Relaxed structures from a DFT study of cyclo[C(C)CHCHC(CC)CHCH] adsorbed on Ru(0001)

They can include metastable forms and reference structures, such as a clean host or a free molecule. Learned potentials proposed many of the starting structures, and made any amorphous part.

A slab (C9H4Ru64), relaxed in rev-vdW-DF2 with the first 32 atoms held:
77
Lattice="10.8425 0 0 -5.4212 9.3898 0 0 0 22.5" pbc="T T F"
Ru 0 1.565 6
Ru 2.711 1.565 6
Ru 5.421 1.565 6
Ru 8.132 1.565 6
Ru -1.355 3.912 6
Ru 1.355 3.912 6
Ru 4.066 3.912 6
Ru 6.777 3.912 6
Ru -2.711 6.26 6
Ru 0 6.26 6
Ru 2.711 6.26 6
Ru 5.421 6.26 6
Ru -4.066 8.607 6
Ru -1.355 8.607 6
Ru 1.355 8.607 6
Ru 4.066 8.607 6
Ru 1.355 0.783 8.138
Ru 4.066 0.783 8.138
Ru 6.777 0.783 8.138
Ru 9.487 0.783 8.138
Ru 0 3.13 8.138
Ru 2.711 3.13 8.138
Ru 5.421 3.13 8.138
Ru 8.132 3.13 8.138
Ru -1.355 5.477 8.138
Ru 1.355 5.477 8.138
Ru 4.066 5.477 8.138
Ru 6.777 5.477 8.138
Ru -2.711 7.825 8.138
Ru 0 7.825 8.138
Ru 2.711 7.825 8.138
Ru 5.421 7.825 8.138
Ru -1.37 3.917 10.232
Ru 1.376 3.906 10.239
Ru 2.719 6.252 10.249
Ru -0.004 1.557 10.27
Ru 2.731 1.563 10.308
Ru 5.405 1.556 10.277
Ru 8.142 1.569 10.268
Ru 4.068 3.916 10.257
Ru 6.784 3.906 10.266
Ru 0.001 6.245 10.277
Ru -2.702 6.269 10.274
Ru 5.429 6.265 10.277
Ru -4.055 8.612 10.252
Ru -1.363 8.615 10.255
Ru 1.365 8.613 10.252
Ru 4.08 8.607 10.273
Ru 6.813 0.823 12.316
Ru 9.444 0.757 12.329
Ru -0.057 3.113 12.3
Ru 5.392 3.114 12.333
Ru 8.127 3.117 12.309
Ru 4.108 5.497 12.315
Ru 6.754 5.477 12.323
Ru 2.751 7.844 12.3
Ru 5.452 7.843 12.33
Ru 1.31 0.833 12.44
Ru -1.384 5.443 12.447
Ru 1.382 5.493 12.401
Ru -2.788 7.819 12.377
Ru 0.083 7.79 12.375
Ru 4.111 0.803 12.473
Ru 2.785 3.147 12.462
C -1.362 8.547 13.651
C 1.285 2.308 13.803
C 1.316 3.655 14.009
C 0.694 4.901 14.448
C -0.716 7.465 14.39
C 0.723 7.423 14.527
C -0.774 4.957 14.571
C 1.432 6.135 14.553
C -1.457 6.201 14.557
H -1.28 4.064 14.946
H 2.464 6.118 14.907
H -2.48 6.266 14.935
H 1.259 8.316 14.857

A slab (C9H4Ru64), relaxed in rev-vdW-DF2 with the first 32 atoms held:
77
Lattice="10.8425 0 0 -5.4212 9.3898 0 0 0 22.5" pbc="T T F"
Ru 0 1.565 6
Ru 2.711 1.565 6
Ru 5.421 1.565 6
Ru 8.132 1.565 6
Ru -1.355 3.912 6
Ru 1.355 3.912 6
Ru 4.066 3.912 6
Ru 6.777 3.912 6
Ru -2.711 6.26 6
Ru 0 6.26 6
Ru 2.711 6.26 6
Ru 5.421 6.26 6
Ru -4.066 8.607 6
Ru -1.355 8.607 6
Ru 1.355 8.607 6
Ru 4.066 8.607 6
Ru 1.355 0.783 8.138
Ru 4.066 0.783 8.138
Ru 6.777 0.783 8.138
Ru 9.487 0.783 8.138
Ru 0 3.13 8.138
Ru 2.711 3.13 8.138
Ru 5.421 3.13 8.138
Ru 8.132 3.13 8.138
Ru -1.355 5.477 8.138
Ru 1.355 5.477 8.138
Ru 4.066 5.477 8.138
Ru 6.777 5.477 8.138
Ru -2.711 7.825 8.138
Ru 0 7.825 8.138
Ru 2.711 7.825 8.138
Ru 5.421 7.825 8.138
Ru 2.699 6.261 10.238
Ru 1.356 8.566 10.216
Ru -0.003 1.568 10.276
Ru 2.722 1.565 10.285
Ru 5.422 1.558 10.266
Ru 8.138 1.559 10.27
Ru -1.345 3.914 10.26
Ru 1.365 3.911 10.294
Ru 4.07 3.896 10.272
Ru 6.79 3.906 10.269
Ru -2.704 6.257 10.258
Ru 0.007 6.253 10.28
Ru 5.435 6.261 10.255
Ru -4.053 8.613 10.265
Ru -1.359 8.618 10.276
Ru 4.061 8.613 10.286
Ru 1.345 0.785 12.328
Ru 4.029 0.778 12.342
Ru 9.513 0.774 12.346
Ru -0.002 3.144 12.343
Ru -1.335 5.494 12.333
Ru 4.069 5.48 12.319
Ru -0.044 7.841 12.316
Ru -2.687 7.851 12.319
Ru 5.43 7.877 12.342
Ru 6.772 0.69 12.364
Ru 2.699 3.087 12.352
Ru 1.271 5.448 12.423
Ru 6.773 5.545 12.358
Ru 2.689 7.905 12.376
Ru 5.454 3.166 12.462
Ru 8.151 3.166 12.452
C 2.636 6.323 13.616
C 6.86 1.925 13.797
C 6.906 3.211 14.188
C 5.014 6.368 14.274
C 3.687 5.775 14.445
H 5.08 7.484 14.393
C 6.203 5.568 14.477
C 5.931 4.131 14.646
H 7.072 5.999 14.989
C 3.59 4.532 15.195
C 4.688 3.719 15.283
H 2.614 4.224 15.575
H 4.63 2.727 15.736

A slab (C9H4Ru64), relaxed in rev-vdW-DF2 with the first 32 atoms held:
77
Lattice="10.8425 0 0 -5.4212 9.3898 0 0 0 22.5" pbc="T T F"
Ru 0 1.565 6
Ru 2.711 1.565 6
Ru 5.421 1.565 6
Ru 8.132 1.565 6
Ru -1.355 3.912 6
Ru 1.355 3.912 6
Ru 4.066 3.912 6
Ru 6.777 3.912 6
Ru -2.711 6.26 6
Ru 0 6.26 6
Ru 2.711 6.26 6
Ru 5.421 6.26 6
Ru -4.066 8.607 6
Ru -1.355 8.607 6
Ru 1.355 8.607 6
Ru 4.066 8.607 6
Ru 1.355 0.783 8.138
Ru 4.066 0.783 8.138
Ru 6.777 0.783 8.138
Ru 9.487 0.783 8.138
Ru 0 3.13 8.138
Ru 2.711 3.13 8.138
Ru 5.421 3.13 8.138
Ru 8.132 3.13 8.138
Ru -1.355 5.477 8.138
Ru 1.355 5.477 8.138
Ru 4.066 5.477 8.138
Ru 6.777 5.477 8.138
Ru -2.711 7.825 8.138
Ru 0 7.825 8.138
Ru 2.711 7.825 8.138
Ru 5.421 7.825 8.138
Ru 5.415 1.53 10.221
Ru 6.806 3.926 10.247
Ru -2.693 6.256 10.24
Ru 1.362 8.577 10.231
Ru 0.008 1.567 10.274
Ru 2.718 1.57 10.265
Ru 8.158 1.567 10.251
Ru -1.361 3.91 10.271
Ru 1.365 3.918 10.28
Ru 4.033 3.924 10.265
Ru 0.015 6.244 10.29
Ru 5.425 6.246 10.295
Ru 2.712 6.258 10.28
Ru -4.058 8.595 10.269
Ru -1.375 8.626 10.263
Ru 4.072 8.61 10.255
Ru 6.796 0.745 12.298
Ru 1.35 0.764 12.327
Ru 9.557 0.802 12.324
Ru -0.005 3.137 12.327
Ru 2.641 3.144 12.342
Ru 5.41 3.094 12.261
Ru -1.398 5.447 12.329
Ru -2.723 7.795 12.325
Ru 5.386 7.858 12.332
Ru 4.094 0.775 12.4
Ru 8.12 3.088 12.417
Ru 6.778 5.512 12.441
Ru -0.118 7.782 12.358
Ru 2.783 7.822 12.419
Ru 4.13 5.43 12.485
Ru 1.368 5.52 12.475
C 5.545 4.587 13.74
C 1.318 7.068 13.807
C 1.242 8.427 13.945
C 5.803 3.283 14.349
C 6.364 0.403 14.396
C 4.954 0.876 14.496
C 7.43 1.375 14.487
C 4.729 2.303 14.47
C 7.21 2.81 14.482
H 8.429 1.015 14.758
H 3.738 2.674 14.756
H 4.245 0.249 15.047
H 7.904 3.44 15.05
